Cubic Fr2PtF6 from first principles

This crystal was built from Fr2NiF6 (Fm-3m; itself a constructed crystal) by replacing Ni by Pt.

Method
VASP relaxed the cell in HSE06, with PBE PAW potentials (F, Pt, Fr_sv), a 520 eV cutoff, Gaussian smearing of 0.02 eV, 25% exact exchange screened at 0.2 1/Å, and energies, forces and stresses corrected to twice the k-points along each axis by r2SCAN's change. A copy was also relaxed with r2SCAN (VASP) and the machine-learned potential PET-MAD-S 1.6.

Computing times, on virtual CPUs of a shared Intel Xeon server
Method | k-points | One run
HSE06 (VASP) | 2×2×2 | 4.6 min on 2 CPUs
r2SCAN (VASP) | 5×5×5 | 5.1 min on 1 CPU
mBJ (VASP) | 5×5×5 | 5.2 min on 1 CPU
mTASK (VASP) | 5×5×5 | 5.4 min on 1 CPU
MN12-SX (VASP) | 3×3×3 | 8.9 min on 8 CPUs
PET-MAD-S 1.6 | n/a | under 1 s on 1 CPU
One run is the wall time to compute the 9-atom cell from scratch, at fixed geometry with those k-points, plus any analysis of its bands, orbitals and charges, which differs between methods. Semilocal runs correct the energies, forces and stresses of HSE06 (VASP) for a coarse k-mesh, and a single run's time leaves them out.

Spin-orbit coupling is left out of the properties listed below, though the crystal holds Pt. Optical values are for the mean permittivity over polarisations, from direct transitions, broadened by 0.1 eV or more, and lack excitons, local fields and phonons. They have a k-mesh of their own (10×10×10), which can leave them a few per cent off. For HSE06 they come from its own bands, often on a coarser mesh. The onset of absorption is not the band gap. In tests on known crystals, it was typically 23% too low in PBEsol and 8% too low in r2SCAN, but 9% too high with the hybrid HSE06. In tests on transparent crystals, the index at 589 nm was typically 11% too high in PBEsol and 6% too high in r2SCAN, and 3 or 4% off with the hybrid HSE06. The HSE06 k-mesh is coarse, which can put its gap about 0.1 eV off.

Structure
data_Fr2PtF6
_symmetry_space_group_name_H-M 'Fm-3m'
_symmetry_Int_Tables_number 225
_cell_length_a 9.329
_cell_length_b 9.329
_cell_length_c 9.329
_cell_angle_alpha 90
_cell_angle_beta 90
_cell_angle_gamma 90
loop_
_atom_site_label
_atom_site_fract_x
_atom_site_fract_y
_atom_site_fract_z
F1 0 0 0.2083
Pt1 0 0 0
Fr1 0.25 0.25 0.25

Properties
Property | HSE06 | r2SCAN | PET-MAD-S 1.6
Band gap (eV) | 5.00 | 3.16 | n/a
Formation energy (eV/atom) | −2.248 | −2.364 | n/a
Volume per atom (Å³) | 22.56 | 21.62 | 20.66
Onset of strong absorption (10 per μm), in eV | 7.27 | 5.49 | n/a
Reflectance at 589 nm (%) | 4.4 | 5.9 | n/a

In HSE06 the gap is indirect; the valence edge is mainly Pt d and F p; the conduction edge is mainly Pt d and F p. The Bethe-Salpeter method HSE06+BSE in the program VASP has no result, as its attraction between an electron and a hole came out nearly as large as the gap, or larger.

Stability
At 0 K, PET-MAD-S 1.6 finds no imaginary vibration in a supercell of 72 atoms.